Relaxed structures from a DFT study of these cases:
- an O vacancy with 2 Al in place of Hf and Zr beside it near the interface of orthorhombic Hf0.5Zr0.5O2(100) on amorphous SiO2
- an O vacancy near the interface of orthorhombic Hf0.5Zr0.5O2(100) on amorphous SiO2

They can include metastable forms and reference structures, such as a clean host or a free molecule. Learned potentials proposed many of the starting structures, and made any amorphous part.

A periodic cell (Al2Hf24O173Si37Zr24, charge +2), relaxed in r2SCAN:
260
Lattice="11.3069 0 0 0.0483 11.343 0 0 0 25.8547" pbc="T T T"
O 9.687 7.957 0.005
O 11.198 10.252 0.045
O 6.742 1.027 0.162
O 2.866 5.982 0.158
O 4.95 7.631 0.222
O 9.312 1.826 0.273
O 0.336 6.738 0.321
O 7.267 8.806 0.258
O 4.874 4.062 0.428
O 2.457 10.895 0.385
Zr 2.451 1.813 0.938
Zr 9.122 4.074 0.934
Hf 1.095 4.928 0.922
Hf 3.56 9.261 1.039
Zr 11.302 8.573 1.177
Zr 4.652 5.813 1.262
Zr 6.849 10.66 1.274
Hf 10.482 0.576 1.442
Hf 5.939 2.731 1.365
Hf 8.239 7.364 1.395
O 4.275 1.546 1.791
O 10.926 3.645 1.839
O 8.818 10.697 1.755
O 6.601 6.155 1.862
O 1.867 8.411 1.888
O 7.719 3.28 2.442
O 2.055 3.384 2.435
O 5.342 10.065 2.426
O 0.954 1.059 2.501
O 8.912 5.571 2.588
O 9.928 7.89 2.558
O 3.258 5.56 2.672
O 4.18 7.897 2.654
O 11.059 10.2 2.706
O 6.521 0.989 2.755
O 5.324 3.957 3.038
O 0.727 6.084 2.952
O 7.503 8.635 2.979
O 9.812 1.573 3.141
O 3.025 10.69 3.076
Zr 4.624 0.475 3.619
Zr 0.291 2.817 3.61
Zr 7.077 5.074 3.637
Zr 2.438 7.301 3.601
Zr 9.286 9.662 3.717
Hf 7.982 1.768 4.03
Hf 3.455 4.044 4.005
Hf 10.322 6.268 4.003
Hf 5.661 8.562 3.954
Hf 1.271 10.851 4.004
O 3.501 1.946 4.486
O 10.343 4.195 4.537
O 5.843 6.495 4.479
O 1.254 8.757 4.515
O 8.11 11.059 4.548
O 0.528 1.261 5.123
O 7.338 3.515 5.088
O 2.78 5.78 5.126
O 9.594 8.059 5.059
O 5.083 10.306 5.052
O 1.684 3.537 5.204
O 8.48 5.8 5.224
O 6.197 1.257 5.337
O 3.962 8.048 5.263
O 10.731 10.356 5.32
O 4.71 4.206 5.734
O 0.181 6.477 5.74
O 6.977 8.777 5.694
O 9.191 1.954 5.833
O 2.468 11.042 5.772
Zr 2.334 1.782 6.272
Zr 9.136 4.049 6.28
Zr 4.611 6.308 6.259
Zr 0.09 8.596 6.278
Zr 6.881 10.854 6.293
Hf 1.406 5.108 6.626
Hf 8.147 7.399 6.577
Hf 3.671 9.639 6.603
Hf 10.418 0.583 6.672
Hf 5.916 2.836 6.651
O 6.458 6.191 7.138
O 1.952 8.476 7.122
O 4.172 1.694 7.199
O 10.976 3.917 7.216
O 8.714 10.8 7.21
O 9.902 7.934 7.645
O 3.177 5.622 7.69
O 5.417 10.201 7.678
O 0.894 1.099 7.798
O 2.059 3.351 7.82
O 7.696 3.378 7.761
O 8.813 5.65 7.843
O 4.313 7.94 7.874
O 11.082 10.192 7.917
O 6.565 1.116 7.973
O 5.316 3.89 8.431
O 0.781 6.223 8.379
O 7.533 8.535 8.353
O 3.071 10.706 8.411
O 9.855 1.619 8.583
Zr 4.748 0.612 8.93
Zr 0.252 2.881 8.92
Zr 6.976 5.19 8.912
Zr 2.525 7.433 8.85
Zr 9.23 9.74 8.927
Hf 10.213 6.402 9.15
Hf 3.47 3.994 9.254
Hf 5.725 8.668 9.279
Hf 1.267 10.829 9.253
Hf 7.946 1.886 9.357
O 5.721 6.577 9.729
O 1.213 8.783 9.669
O 10.37 4.34 9.864
O 3.447 1.864 9.954
O 8.182 11.21 10.021
O 2.801 5.804 10.197
O 9.623 8.127 10.2
O 1.643 3.604 10.332
O 5.201 10.445 10.289
O 8.439 5.94 10.414
O 7.358 3.652 10.452
O 10.723 10.484 10.522
O 6.161 1.458 10.593
O 3.905 8.155 10.576
O 0.699 1.29 10.69
O 4.635 4.267 11.031
O 7.018 8.952 10.964
O 11.328 6.559 11.058
O 2.432 10.807 11.105
O 9.226 2.087 11.166
Al 10.348 0.738 11.252
Al 2.492 1.236 11.342
Zr 0.125 8.614 11.435
Zr 9.088 4.248 11.521
Hf 1.277 5.114 11.513
Zr 4.451 6.348 11.469
Zr 6.719 11.001 11.594
Hf 8.212 7.562 11.807
Hf 5.954 3.096 12.114
O 6.388 6.333 12.185
O 1.779 8.354 12.324
Hf 3.428 9.451 12.291
O 10.97 4.005 12.441
O 2.614 6.016 12.75
O 9.739 8.644 12.712
O 3.478 1.266 12.804
O 9.934 0.053 12.99
O 8.878 5.876 12.999
O 5.107 10.501 13.035
O 8.556 10.884 12.971
O 6.109 1.31 13.093
O 7.562 3.849 13.221
O 1.955 3.56 13.285
O 4.592 7.649 13.253
O 7.262 8.292 13.514
O 4.673 3.644 13.583
Si 6.119 7.198 13.608
Si 4.71 0.643 13.684
Si 9.824 9.843 13.84
Si 0.425 3.871 13.864
O 2.735 9.994 14.102
Si 7.918 5.187 14.164
O 0.124 9.606 14.168
Si 3.282 3.744 14.349
O 0.605 5.423 14.335
Si 2.083 6.195 14.331
O 11.107 2.69 14.683
O 6.584 6.022 14.656
O 1.87 7.631 14.938
Si 1.563 9.239 14.895
O 3.107 5.2 15.082
O 8.993 9.723 15.199
O 4.647 0.833 15.301
O 2.878 2.63 15.45
O 8.837 5.018 15.476
O 0.211 0.422 15.963
Si 11.005 1.927 16.111
Si 4.072 1.981 16.337
O 9.543 7.45 16.384
O 9.44 1.859 16.468
O 5.078 3.253 16.539
O 1.455 9.608 16.474
Si 9.095 8.997 16.649
Si 9.428 5.875 16.75
Si 0.367 10.611 17.115
O 0.533 2.78 17.195
O 10.826 5.165 17.151
O 7.485 3.226 17.398
O 7.67 9.08 17.438
O 10.275 9.819 17.407
O 3.623 1.498 17.822
Si 8.7 2.294 17.838
Si 6.004 3.675 17.803
Si 11.114 3.893 18.131
O 8.557 5.713 18.073
O 6.031 5.245 18.227
O 0.732 0.032 18.478
O 8.169 0.977 18.586
O 9.769 3.168 18.701
Si 7.005 8.933 18.936
O 5.527 2.768 19.048
Si 7.306 5.878 19.056
O 5.389 9.042 19.181
Si 4.204 1.881 19.319
O 0.754 4.31 19.338
O 7.299 7.434 19.44
O 1.282 6.898 19.685
Si 8.429 0.124 19.934
O 7.703 10.057 19.859
O 0.52 9.364 20.001
Si 0.277 10.944 19.966
O 4.635 0.538 20.083
O 10.034 11.229 20.141
O 3.268 2.693 20.381
O 7.492 5.05 20.426
Si 1.2 5.437 20.38
O 3.03 8.77 20.447
Si 1.504 8.245 20.563
Si 4.637 8.804 20.619
O 2.667 5.14 20.955
O 0.99 0.401 21.127
O 7.951 1.006 21.175
O 5.103 4.347 21.221
Si 3.583 3.918 21.434
O 5.128 7.447 21.359
Si 4.671 0.182 21.673
Si 6.603 4.629 21.71
O 0.192 5.504 21.652
O 5.067 9.959 21.677
O 0.998 7.955 22.083
O 7.241 3.295 22.334
O 3.259 0.426 22.365
Si 7.227 1.693 22.407
O 5.729 1.096 22.484
Si 1.686 0.631 22.551
O 6.511 5.802 22.826
Si 0.43 6.613 22.814
Si 5.451 7.025 22.887
O 3.376 3.656 23.028
O 1.385 2.107 23.153
O 4.096 6.651 23.676
O 10.382 6.73 23.681
O 6.155 8.232 23.735
O 1.238 10.902 23.678
O 8.067 1.354 23.762
O 1.601 6.215 23.845
Si 2.51 2.823 24.114
Si 2.817 6.92 24.657
O 3.316 1.71 24.959
O 2.653 8.449 25.172
Si 5.887 8.662 25.246
Si 7.934 1.857 25.265
Si 10.188 6.407 25.266
Si 1.151 11.079 25.263
O 1.878 3.557 25.476
O 10.688 4.753 25.52
O 7.447 3.36 25.649
O 5.215 10.083 25.652
O 0.61 1.202 25.812
O 8.645 5.861 25.826

A periodic cell (Al2Hf24O173Si37Zr24), relaxed in r2SCAN:
260
Lattice="11.3069 0 0 0.0483 11.343 0 0 0 25.8547" pbc="T T T"
O 9.702 7.969 0.028
O 11.214 10.248 0.036
O 6.75 1.042 0.163
O 2.893 5.982 0.173
O 4.968 7.621 0.236
O 9.318 1.856 0.292
O 0.36 6.757 0.339
O 7.28 8.815 0.264
O 4.878 4.079 0.436
O 2.464 10.897 0.381
Zr 2.444 1.822 0.959
Zr 9.127 4.102 0.973
Hf 1.11 4.946 0.959
Hf 3.573 9.275 1.071
Zr 11.311 8.589 1.206
Zr 4.662 5.816 1.312
Zr 6.851 10.673 1.288
Hf 5.934 2.751 1.39
Hf 8.245 7.378 1.422
Hf 10.484 0.589 1.453
O 4.271 1.559 1.791
O 8.82 10.713 1.752
O 10.933 3.662 1.852
O 6.615 6.162 1.876
O 1.88 8.419 1.893
O 2.051 3.392 2.443
O 5.338 10.069 2.426
O 0.956 1.071 2.496
O 7.716 3.295 2.461
O 8.917 5.588 2.606
O 9.931 7.905 2.581
O 3.236 5.565 2.691
O 4.183 7.897 2.668
O 11.058 10.216 2.705
O 6.511 1.002 2.757
O 5.313 3.99 3.036
O 0.721 6.098 2.965
O 7.501 8.651 2.985
O 9.81 1.586 3.137
O 3.024 10.697 3.066
Zr 4.622 0.487 3.644
Zr 0.286 2.83 3.639
Zr 2.444 7.313 3.64
Zr 7.08 5.093 3.679
Zr 9.29 9.676 3.745
Hf 3.449 4.056 4.045
Hf 10.325 6.28 4.041
Hf 5.663 8.573 3.985
Hf 1.272 10.861 4.018
Hf 7.977 1.783 4.051
O 3.494 1.957 4.484
O 10.344 4.207 4.544
O 5.834 6.506 4.486
O 1.246 8.767 4.516
O 8.099 11.069 4.542
O 0.523 1.27 5.114
O 7.326 3.528 5.096
O 9.586 8.075 5.081
O 5.072 10.316 5.057
O 1.683 3.547 5.229
O 2.768 5.793 5.15
O 8.485 5.809 5.242
O 6.191 1.268 5.336
O 3.951 8.058 5.272
O 10.73 10.369 5.309
O 4.702 4.218 5.741
O 6.969 8.783 5.703
O 9.186 1.969 5.814
O 0.18 6.489 5.762
O 2.462 11.05 5.763
Zr 2.313 1.785 6.314
Zr 9.13 4.06 6.324
Zr 4.591 6.322 6.308
Zr 0.073 8.619 6.309
Zr 6.878 10.869 6.325
Hf 8.141 7.414 6.627
Hf 3.654 9.652 6.638
Hf 10.4 0.598 6.691
Hf 5.902 2.84 6.682
Hf 1.388 5.118 6.68
O 6.455 6.189 7.135
O 1.932 8.485 7.138
O 4.149 1.695 7.202
O 10.975 3.919 7.221
O 8.716 10.796 7.195
O 3.161 5.624 7.718
O 9.911 7.941 7.671
O 5.407 10.21 7.678
O 0.871 1.11 7.794
O 7.681 3.383 7.756
O 2.039 3.349 7.859
O 8.818 5.669 7.863
O 4.29 7.942 7.869
O 11.077 10.2 7.899
O 6.543 1.128 7.96
O 5.287 3.887 8.437
O 0.768 6.23 8.422
O 7.538 8.523 8.367
O 3.032 10.718 8.409
O 9.825 1.643 8.522
Zr 6.986 5.178 8.933
Zr 2.484 7.475 8.909
Zr 4.732 0.615 8.965
Zr 0.232 2.873 8.975
Zr 9.251 9.756 8.985
Hf 10.204 6.447 9.218
Hf 3.443 3.999 9.299
Hf 5.714 8.669 9.287
Hf 1.216 10.803 9.3
Hf 7.956 1.833 9.39
O 5.727 6.547 9.714
O 1.164 8.787 9.721
O 10.335 4.352 9.844
O 8.062 11.156 9.93
O 3.414 1.859 10.003
O 2.782 5.828 10.225
O 9.628 8.159 10.248
O 5.09 10.425 10.265
O 7.377 3.634 10.447
O 1.593 3.679 10.365
O 8.427 5.95 10.418
O 3.959 8.133 10.507
O 10.686 10.532 10.503
O 6.125 1.487 10.585
O 0.721 1.306 10.682
O 4.63 4.257 11.029
O 6.904 8.878 11.005
O 9.275 2.037 11.137
O 2.358 10.758 11.137
O 11.249 6.575 11.172
Al 2.452 1.192 11.381
Al 10.444 0.718 11.47
Zr 9.092 4.231 11.505
Zr 4.463 6.342 11.457
Hf 1.277 5.195 11.575
Zr 6.657 10.997 11.639
Zr 0.137 8.671 11.715
Hf 8.189 7.578 11.835
Hf 5.94 3.086 12.114
O 1.964 8.107 12.141
O 6.382 6.226 12.2
Hf 3.45 9.4 12.227
O 10.96 3.958 12.419
O 9.535 8.877 12.625
O 2.771 5.824 12.808
O 3.365 1.175 12.879
O 8.068 10.918 12.936
O 8.873 5.844 12.988
O 5.077 10.46 13.042
O 10.478 0.003 13.067
O 5.971 1.328 13.083
O 7.586 3.784 13.225
O 4.616 7.595 13.236
O 1.906 3.423 13.314
O 4.619 3.553 13.578
Si 6.111 7.084 13.625
O 7.27 8.153 13.607
Si 9.409 10.251 13.553
Si 4.642 0.579 13.699
Si 0.4 3.844 13.84
O 0.281 8.989 13.832
O 2.758 9.877 14.037
Si 7.923 5.136 14.142
O 0.658 5.433 14.191
Si 3.233 3.581 14.35
Si 2.201 6.073 14.352
O 6.551 5.89 14.669
O 11.017 2.787 14.767
Si 1.6 9.018 14.753
O 2.169 7.491 15.011
O 9.1 9.9 15.103
O 3.055 4.989 15.172
O 4.65 0.724 15.332
O 8.872 5.02 15.445
O 2.844 2.464 15.463
O 0.289 0.453 15.951
Si 11.012 1.924 16.136
Si 4.068 1.88 16.339
O 9.5 7.513 16.284
O 1.352 9.497 16.298
O 5.051 3.181 16.502
Si 9.101 9.091 16.497
O 9.462 1.767 16.554
Si 9.434 5.942 16.675
Si 0.39 10.56 17.011
O 10.838 5.245 17.119
O 0.508 2.805 17.235
O 7.473 3.239 17.313
O 7.668 9.165 17.323
O 10.261 9.854 17.356
Si 5.988 3.677 17.723
Si 8.679 2.337 17.842
O 3.654 1.442 17.852
O 8.552 5.758 17.994
Si 11.088 3.966 18.105
O 6.014 5.258 18.116
O 0.914 11.219 18.409
O 8.073 1.109 18.681
O 9.723 3.272 18.672
Si 7.031 8.992 18.832
Si 7.279 5.912 18.944
O 5.524 2.827 19.016
O 5.424 9.139 19.174
Si 4.239 1.896 19.318
O 0.714 4.383 19.329
O 7.257 7.471 19.306
O 1.332 6.944 19.713
O 7.805 10.055 19.776
Si 8.472 0.149 19.915
Si 0.334 10.946 19.901
O 10.056 0.014 19.972
O 4.725 0.586 20.107
O 0.482 9.366 20.102
O 7.449 5.105 20.331
O 3.277 2.688 20.377
Si 1.205 5.476 20.384
O 3.06 8.842 20.446
Si 1.543 8.284 20.603
Si 4.678 8.864 20.611
O 2.665 5.128 20.947
O 1.028 0.411 21.084
O 5.099 4.342 21.221
O 8.027 0.874 21.27
O 5.15 7.495 21.349
Si 3.579 3.911 21.436
Si 6.615 4.644 21.636
Si 4.713 0.224 21.692
O 0.206 5.55 21.662
O 5.112 10 21.69
O 1.088 7.964 22.132
O 7.306 3.299 22.189
O 3.282 0.456 22.35
Si 7.277 1.705 22.4
Si 1.701 0.645 22.527
O 5.765 1.144 22.507
O 6.536 5.81 22.764
Si 0.475 6.631 22.848
Si 5.472 7.034 22.873
O 3.372 3.655 23.029
O 1.386 2.118 23.134
O 4.121 6.644 23.661
O 10.423 6.759 23.706
O 6.175 8.222 23.747
O 1.255 10.921 23.664
O 8.094 1.442 23.778
O 1.638 6.196 23.867
Si 2.499 2.829 24.124
Si 2.857 6.917 24.674
O 3.301 1.709 24.957
O 2.692 8.449 25.17
Si 7.938 1.894 25.294
Si 10.21 6.425 25.294
Si 5.897 8.656 25.262
Si 1.162 11.086 25.258
O 1.874 3.567 25.484
O 10.7 4.774 25.544
O 7.446 3.392 25.677
O 5.225 10.081 25.653
O 0.61 1.205 25.804
O 8.659 5.88 25.838

A periodic cell (Al2Hf24O173Si37Zr24, charge +1, net moment 1 μB), relaxed in r2SCAN:
260
Lattice="11.3069 0 0 0.0483 11.343 0 0 0 25.8547" pbc="T T T"
O 9.691 7.969 0.019
O 11.204 10.252 0.029
O 6.74 1.043 0.159
O 2.884 5.981 0.166
O 4.957 7.624 0.228
O 9.308 1.855 0.29
O 0.346 6.752 0.337
O 7.269 8.813 0.263
O 4.868 4.075 0.435
O 2.455 10.893 0.373
Zr 2.44 1.819 0.945
Hf 1.101 4.938 0.933
Zr 9.118 4.099 0.961
Hf 3.561 9.264 1.044
Zr 11.3 8.589 1.193
Zr 4.653 5.816 1.296
Zr 6.84 10.673 1.278
Hf 10.478 0.586 1.442
Hf 5.929 2.748 1.381
Hf 8.238 7.377 1.413
O 4.264 1.559 1.792
O 10.924 3.667 1.848
O 8.81 10.71 1.751
O 6.605 6.162 1.873
O 1.869 8.422 1.889
O 2.046 3.393 2.437
O 5.334 10.073 2.429
O 0.946 1.072 2.493
O 7.709 3.296 2.457
O 8.907 5.588 2.605
O 9.923 7.907 2.574
O 3.235 5.57 2.685
O 4.175 7.903 2.665
O 11.052 10.215 2.701
O 6.508 1.004 2.753
O 5.308 3.985 3.038
O 0.716 6.103 2.968
O 7.492 8.645 2.99
O 9.803 1.585 3.135
O 3.016 10.705 3.074
Zr 4.615 0.488 3.633
Zr 0.279 2.831 3.624
Zr 2.431 7.314 3.624
Zr 7.07 5.092 3.665
Zr 9.277 9.678 3.731
Hf 7.97 1.784 4.039
Hf 3.441 4.058 4.029
Hf 10.316 6.282 4.028
Hf 5.652 8.574 3.978
Hf 1.264 10.863 4.01
O 3.489 1.958 4.49
O 10.337 4.209 4.546
O 5.828 6.508 4.49
O 1.241 8.77 4.521
O 8.089 11.07 4.544
O 0.517 1.272 5.115
O 7.32 3.529 5.094
O 2.76 5.794 5.142
O 9.576 8.076 5.077
O 5.064 10.318 5.065
O 1.673 3.548 5.221
O 8.473 5.811 5.245
O 6.178 1.271 5.333
O 3.945 8.059 5.28
O 10.717 10.371 5.307
O 4.693 4.221 5.74
O 6.958 8.787 5.712
O 9.179 1.97 5.815
O 0.167 6.493 5.762
O 2.453 11.052 5.77
Zr 2.314 1.788 6.295
Zr 9.122 4.062 6.31
Zr 4.584 6.319 6.292
Zr 0.064 8.62 6.293
Zr 6.864 10.873 6.311
Hf 8.13 7.413 6.612
Hf 3.648 9.652 6.634
Hf 10.398 0.601 6.674
Hf 5.901 2.845 6.67
Hf 1.379 5.117 6.657
O 6.444 6.2 7.146
O 1.919 8.495 7.146
O 4.146 1.704 7.216
O 10.961 3.927 7.231
O 8.705 10.803 7.192
O 3.147 5.63 7.707
O 9.89 7.95 7.673
O 5.402 10.212 7.701
O 0.867 1.112 7.793
O 2.031 3.354 7.847
O 7.675 3.39 7.758
O 8.809 5.668 7.871
O 4.274 7.948 7.891
O 11.071 10.2 7.896
O 6.541 1.133 7.955
O 5.29 3.907 8.432
O 0.754 6.238 8.411
O 7.517 8.528 8.379
O 3.029 10.726 8.408
O 9.823 1.651 8.525
Zr 6.971 5.191 8.928
Zr 2.467 7.458 8.887
Zr 9.226 9.764 8.949
Zr 4.728 0.616 8.954
Zr 0.23 2.875 8.957
Hf 10.194 6.452 9.209
Hf 3.444 4.001 9.277
Hf 5.702 8.668 9.295
Hf 1.217 10.829 9.273
Hf 7.953 1.845 9.37
O 5.705 6.575 9.731
O 1.167 8.794 9.743
O 10.392 4.382 9.894
O 8.049 11.16 9.926
O 3.425 1.867 9.989
O 2.773 5.815 10.214
O 9.61 8.17 10.254
O 5.032 10.418 10.326
O 1.615 3.634 10.359
O 7.387 3.637 10.438
O 8.427 5.953 10.424
O 10.666 10.534 10.483
O 6.122 1.491 10.566
O 3.876 8.13 10.563
O 0.706 1.305 10.676
O 4.632 4.266 11.018
O 6.892 8.897 11.014
O 11.297 6.629 11.138
O 2.359 10.799 11.109
O 9.279 2.04 11.155
Al 2.45 1.23 11.364
Al 10.444 0.716 11.471
Zr 9.088 4.236 11.52
Hf 1.237 5.157 11.53
Zr 4.444 6.33 11.475
Zr 0.048 8.72 11.604
Zr 6.665 11.022 11.617
Hf 8.165 7.575 11.842
Hf 5.953 3.095 12.092
O 6.377 6.232 12.201
O 1.916 8.267 12.21
Hf 3.539 9.519 12.16
O 10.951 4.033 12.479
O 9.543 8.869 12.659
O 2.663 5.9 12.779
O 3.38 1.158 12.858
O 8.059 10.962 12.949
O 8.866 5.861 12.989
O 10.564 11.258 13.044
O 5.987 1.343 13.065
O 5.124 10.477 13.064
O 7.593 3.795 13.216
O 4.607 7.586 13.235
O 1.904 3.459 13.308
O 4.62 3.542 13.538
Si 9.366 10.261 13.549
Si 6.101 7.084 13.633
O 7.257 8.162 13.607
Si 4.665 0.604 13.704
O 0.476 8.784 13.719
Si 0.408 3.873 13.895
O 2.834 9.9 14.017
Si 7.927 5.139 14.149
Si 3.248 3.578 14.331
O 0.673 5.42 14.363
Si 2.213 6.066 14.377
O 11.03 2.751 14.749
O 6.555 5.891 14.672
Si 1.748 8.985 14.751
O 3.143 4.998 15.126
O 2.305 7.48 15.054
O 9.159 9.876 15.098
O 4.666 0.75 15.33
O 2.846 2.468 15.442
O 8.885 5.009 15.439
O 0.278 0.442 15.946
Si 11.004 1.914 16.136
O 1.335 9.489 16.233
Si 4.066 1.9 16.341
O 9.511 7.497 16.273
O 9.452 1.766 16.542
O 5.041 3.204 16.498
Si 9.114 9.07 16.505
Si 9.441 5.928 16.68
Si 0.397 10.547 16.999
O 10.839 5.234 17.132
O 0.503 2.794 17.23
O 7.465 3.241 17.303
O 7.68 9.159 17.315
O 10.282 9.826 17.356
Si 5.984 3.684 17.725
O 3.641 1.453 17.843
Si 8.668 2.335 17.834
O 8.544 5.752 17.986
Si 11.087 3.951 18.113
O 6.012 5.263 18.122
O 0.95 11.179 18.392
O 8.059 1.106 18.67
O 9.717 3.26 18.668
Si 7.039 8.99 18.831
Si 7.281 5.912 18.948
O 5.52 2.822 19.008
O 5.431 9.13 19.161
Si 4.233 1.895 19.314
O 0.718 4.36 19.333
O 7.274 7.472 19.306
O 1.322 6.93 19.704
O 7.814 10.057 19.767
O 10.071 0.022 19.918
Si 8.484 0.151 19.901
Si 0.345 10.933 19.886
O 4.712 0.577 20.091
O 0.476 9.354 20.105
O 7.453 5.104 20.332
O 3.275 2.686 20.374
Si 1.201 5.463 20.382
O 3.059 8.826 20.427
Si 1.541 8.269 20.595
Si 4.676 8.852 20.596
O 2.662 5.127 20.95
O 1.035 0.403 21.069
O 5.1 4.339 21.212
O 8.06 0.875 21.264
O 5.15 7.485 21.337
Si 3.582 3.91 21.432
Si 6.615 4.638 21.635
Si 4.713 0.213 21.676
O 0.198 5.538 21.657
O 5.107 9.989 21.675
O 1.097 7.947 22.127
O 7.307 3.292 22.185
O 3.287 0.448 22.347
Si 7.287 1.697 22.385
Si 1.705 0.638 22.514
O 5.776 1.129 22.48
O 6.529 5.802 22.766
Si 0.468 6.62 22.839
Si 5.467 7.027 22.863
O 3.378 3.652 23.026
O 1.391 2.111 23.122
O 4.112 6.645 23.652
O 10.416 6.758 23.698
O 6.169 8.217 23.74
O 1.252 10.919 23.654
O 8.09 1.433 23.773
O 1.624 6.182 23.868
Si 2.501 2.824 24.11
Si 2.846 6.91 24.66
O 3.3 1.707 24.954
O 2.676 8.441 25.163
Si 1.154 11.086 25.246
Si 7.93 1.891 25.285
Si 10.199 6.423 25.283
Si 5.892 8.654 25.251
O 1.869 3.562 25.472
O 10.689 4.769 25.531
O 5.218 10.078 25.648
O 7.438 3.389 25.672
O 0.605 1.204 25.799
O 8.65 5.879 25.835
